Relaxed structures: I41/amd Sn(110) on P-6m2 LiPd(10-10)

7 cells of Sn(110) on 8 of LiPd(10-10), with [1-10] along [0001]; the film is strained by +0.0% and −1.0% in the plane and +0.4% along its normal. The learned potential PET-MAD placed the film on the substrate, for up to three pairs of terminations. DFT then relaxed up to 6 Å on each side of the interface, with the rest of the substrate held and the rest of the film rigid, and the same atoms of each slab alone.

The interface (Li40Pd40Sn42), relaxed in r2SCAN+rVV10:
122
Lattice="0 8.2549 0 -11.0409 -4.1274 0 0 0 35.84" pbc="T T F"
Li -8.288 -0.003 6.656
Li -5.528 -0.003 6.656
Li -2.768 -0.003 6.656
Li -0.007 -0.003 6.656
Li -8.288 4.125 6.656
Li -5.528 4.125 6.656
Li -2.768 4.125 6.656
Li -0.007 4.125 6.656
Pd -9.668 -2.067 7.612
Pd -6.907 -2.067 7.612
Pd -9.668 2.061 7.612
Pd -6.907 2.061 7.612
Pd -4.147 2.061 7.612
Pd -1.387 2.061 7.612
Pd -4.147 6.188 7.612
Pd -1.387 6.188 7.612
Li -9.657 -0.001 9.133
Li -6.896 -0.001 9.133
Li -4.136 -0.001 9.133
Li -1.376 -0.001 9.133
Li -9.657 4.127 9.133
Li -6.896 4.127 9.133
Li -4.136 4.127 9.133
Li -1.376 4.127 9.133
Pd -8.281 -2.065 9.971
Pd -8.281 2.063 9.971
Pd -5.521 2.063 9.971
Pd -2.761 2.063 9.971
Pd 0 2.063 9.971
Pd -5.521 6.19 9.971
Pd -2.761 6.19 9.971
Pd 0 6.19 9.971
Li -8.281 0 11.543
Li -5.52 0 11.543
Li -2.76 0 11.543
Li 0 0 11.543
Li -8.281 4.127 11.543
Li -5.52 4.127 11.543
Li -2.76 4.127 11.543
Li 0 4.127 11.543
Pd -9.66 -2.071 12.376
Pd -6.903 -2.068 12.367
Pd -9.664 2.074 12.373
Pd -6.906 2.071 12.36
Pd -4.138 2.064 12.354
Pd -1.374 2.058 12.365
Pd -4.14 6.195 12.362
Pd -1.378 6.2 12.37
Li -9.661 0.003 13.88
Li -6.898 0.003 13.885
Li -4.12 0.005 13.923
Li -4.153 4.135 13.903
Li -1.375 4.134 13.879
Li -1.359 0.005 13.97
Li -9.662 4.133 13.989
Li -6.92 4.134 13.955
Pd -5.521 -2.062 14.746
Pd -5.521 2.078 14.727
Pd -2.754 2.063 14.739
Pd -11.038 -2.071 14.779
Pd -8.28 -2.072 14.777
Pd -8.282 2.084 14.765
Pd -2.757 6.213 14.753
Pd 0 6.214 14.782
Li -11.034 0.012 16.133
Li -8.287 0.003 16.134
Li -2.737 4.152 16.147
Li -5.543 -0.002 16.194
Li -5.473 4.156 16.311
Li -2.794 0.001 16.38
Li -0.011 0.009 16.486
Li -8.236 4.149 16.462
Pd -6.868 1.973 17.203
Pd -4.143 2.099 17.156
Pd -1.406 2.229 17.245
Pd -4.142 6.18 17.221
Pd -9.653 -1.863 17.294
Pd -6.874 -1.927 17.261
Pd -9.644 1.893 17.28
Pd -1.399 6.042 17.278
Sn -8.034 0.042 18.805
Sn -4.876 0.034 18.813
Sn -3.225 4.124 18.788
Sn -0.096 4.137 18.818
Sn -1.67 0.016 18.904
Sn -9.582 4.144 18.928
Sn -6.43 4.141 18.875
Sn -5.623 2.072 20.936
Sn -2.464 2.114 20.943
Sn -4.046 6.197 20.931
Sn -10.345 -1.999 20.977
Sn -7.196 -2.003 20.954
Sn -8.784 2.047 20.971
Sn -0.897 6.164 20.969
Sn -9.556 0.023 23.107
Sn -6.395 0.032 23.089
Sn -3.247 0.024 23.072
Sn -0.096 0.019 23.081
Sn -7.979 4.146 23.079
Sn -4.829 4.137 23.077
Sn -1.679 4.135 23.098
Sn -8.773 -2.045 25.13
Sn -5.619 -2.045 25.13
Sn -10.351 2.083 25.13
Sn -7.196 2.083 25.13
Sn -4.042 2.083 25.13
Sn -0.887 2.083 25.13
Sn -2.464 6.21 25.13
Sn -7.981 0.017 27.262
Sn -4.826 0.017 27.262
Sn -1.672 0.017 27.262
Sn -9.558 4.145 27.262
Sn -6.404 4.145 27.262
Sn -3.249 4.145 27.262
Sn -0.095 4.145 27.262
Sn -10.362 -2.051 29.253
Sn -7.207 -2.051 29.253
Sn -8.784 2.077 29.253
Sn -5.63 2.077 29.253
Sn -2.475 2.077 29.253
Sn -4.052 6.204 29.253
Sn -0.898 6.204 29.253

The strained slab of I41/amd Sn(110) alone (Sn42), relaxed in r2SCAN+rVV10:
42
Lattice="0 8.2549 0 -11.0409 -4.1274 0 0 0 24" pbc="T T F"
Sn -8.55 -0.182 6.807
Sn -5.395 -0.183 6.807
Sn -2.241 -0.183 6.807
Sn -10.127 3.945 6.808
Sn -6.973 3.945 6.808
Sn -3.818 3.945 6.807
Sn -0.663 3.945 6.807
Sn -10.289 -2.06 8.74
Sn -7.134 -2.061 8.74
Sn -8.711 2.067 8.74
Sn -5.557 2.066 8.74
Sn -2.402 2.067 8.74
Sn -3.98 6.194 8.74
Sn -0.825 6.194 8.74
Sn -9.854 0.001 10.993
Sn -6.7 0.001 10.993
Sn -3.545 0.001 10.993
Sn -0.391 0.001 10.993
Sn -8.277 4.128 10.993
Sn -5.123 4.128 10.993
Sn -1.968 4.128 10.993
Sn -8.737 -1.966 13.018
Sn -5.582 -1.966 13.018
Sn -10.314 2.162 13.018
Sn -7.159 2.162 13.018
Sn -4.005 2.162 13.018
Sn -0.85 2.162 13.018
Sn -2.428 6.289 13.018
Sn -7.944 0.097 15.15
Sn -4.79 0.097 15.15
Sn -1.635 0.097 15.15
Sn -9.522 4.224 15.15
Sn -6.367 4.224 15.15
Sn -3.212 4.224 15.15
Sn -0.058 4.224 15.15
Sn -10.325 -1.972 17.142
Sn -7.17 -1.972 17.142
Sn -8.748 2.156 17.142
Sn -5.593 2.156 17.142
Sn -2.438 2.156 17.142
Sn -4.016 6.283 17.142
Sn -0.861 6.283 17.142
